Relaxed crystal structures

Ti2RuSn (F-43m), relaxed in PBE:
{"group": "F-43m", "cell": {"a": 6.439}, "sites": [["Ti", "4a", 0, 0, 0], ["Ti", "4c", 0.25, 0.25, 0.25], ["Ru", "4b", 0.5, 0.5, 0.5], ["Sn", "4d", 0.75, 0.75, 0.75]]}
